Relaxed point defects in AlBaLiTe3 (Cmcm)

Each is one defect in a periodic cell, named by the atoms that it adds and removes. Nearby atoms may have rearranged, and its site needn't be the most stable one. Unless it was free, the lattice is the bulk crystal's, which may come from another functional.

One interstitial H atom (Al8Ba8HLi8Te24, charge +1), loosely relaxed in r2SCAN:
49
Lattice="-6.6215 -7.6817 0 4.4143 0 11.2706 -11.0359 7.6817 0" pbc="T T T"
Li -13.096 -0.258 0.15
Li -4.568 -0.345 0.134
Li -8.967 -0.162 0.136
Li -10.912 7.246 0.144
Te -6.668 -2.18 0.809
Te -2.208 -2.138 0.754
Te -8.759 5.52 0.803
Te -10.995 -2.171 0.858
Te -6.638 -6.734 2.754
Al -2.215 -0.624 2.839
Te -13.249 0.947 2.811
Te -8.806 0.962 2.838
Te -4.403 0.962 2.78
Ba -4.414 -3.894 2.889
Al -15.447 -0.637 2.887
Al -11.019 -0.632 2.921
Al -6.616 -0.621 2.857
Ba -11.019 3.788 2.905
Ba -6.605 3.806 3.012
Ba -8.828 -3.86 3.069
Te -2.206 -2.055 4.967
Te -6.571 -2 5.025
Te -8.855 5.629 5.021
Te -11.034 -2.016 5.081
Li -13.219 -0.003 5.645
Li -0.027 -0.021 5.632
Li -8.803 0.072 5.705
Li -4.412 0.078 5.686
Te -4.411 -5.609 6.307
Te -10.981 2.1 6.324
Te -2.21 2.076 6.344
Te -6.591 2.135 6.408
Ba -2.175 -3.682 8.197
Ba -6.618 -3.66 8.251
Al 2.225 0.622 8.407
Al -11.055 0.703 8.476
Al -6.606 0.695 8.528
Al -2.151 0.711 8.517
Ba -8.821 3.879 8.53
Te -6.617 6.763 8.545
Te -8.837 -0.871 8.593
Te -4.373 -0.867 8.603
Te 0.042 -0.906 8.552
Ba -4.375 3.896 8.569
Te -4.421 -5.451 10.528
H -2.665 -5.439 10.479
Te -11.197 2.234 10.542
Te -6.613 2.129 10.648
Te -1.968 2.224 10.563

One interstitial H atom (Al8Ba8HLi8Te24, charge -1), loosely relaxed in r2SCAN:
49
Lattice="-6.6215 -7.6817 0 4.4143 0 11.2706 -11.0359 7.6817 0" pbc="T T T"
Li -4.447 -0.049 0.009
Li -8.907 -0.073 0.065
Li 0.002 -0.008 0.16
Te -11.044 -2.13 0.643
Te -6.655 -2.08 0.706
Te -2.262 -2.092 0.726
Te -8.833 5.653 0.661
Te -6.774 -6.67 2.825
Ba -8.884 -3.866 2.82
Ba -4.517 -3.879 2.827
H -13.13 -1.663 2.82
Al -14.643 -0.96 2.829
Al -11.479 -0.842 2.824
Al -6.742 -0.587 2.82
Al -2.233 -0.561 2.823
Te -8.961 0.894 2.813
Te -4.485 0.934 2.811
Te -13.178 1.209 2.823
Ba -6.658 3.584 2.803
Ba -10.984 3.991 2.839
Te -6.671 -2.077 4.932
Te -2.28 -2.08 4.926
Te -11.053 -2.125 5.005
Te -8.834 5.667 5.006
Li 0 -0.006 5.496
Li -8.916 -0.066 5.552
Li -4.449 -0.032 5.606
Li -13.215 0.067 5.732
Te -4.411 -5.567 6.346
Te -6.638 2.097 6.322
Te -2.244 2.106 6.347
Te -11.056 2.12 6.359
Ba -6.663 -3.804 8.445
Te -4.443 -0.961 8.437
Te -8.851 -0.933 8.423
Te -0.016 -0.948 8.41
Al -6.638 0.643 8.422
Al -2.237 0.629 8.437
Ba -8.826 3.908 8.432
Ba -4.436 3.89 8.435
Ba -2.232 -3.784 8.479
Al -11.047 0.672 8.476
Al 2.181 0.656 8.456
Te -6.627 6.764 8.534
Te -4.475 -5.555 10.549
Te -6.648 2.111 10.531
Te -2.254 2.085 10.541
Te -11.037 2.152 10.57
Li -8.808 0.083 11.197
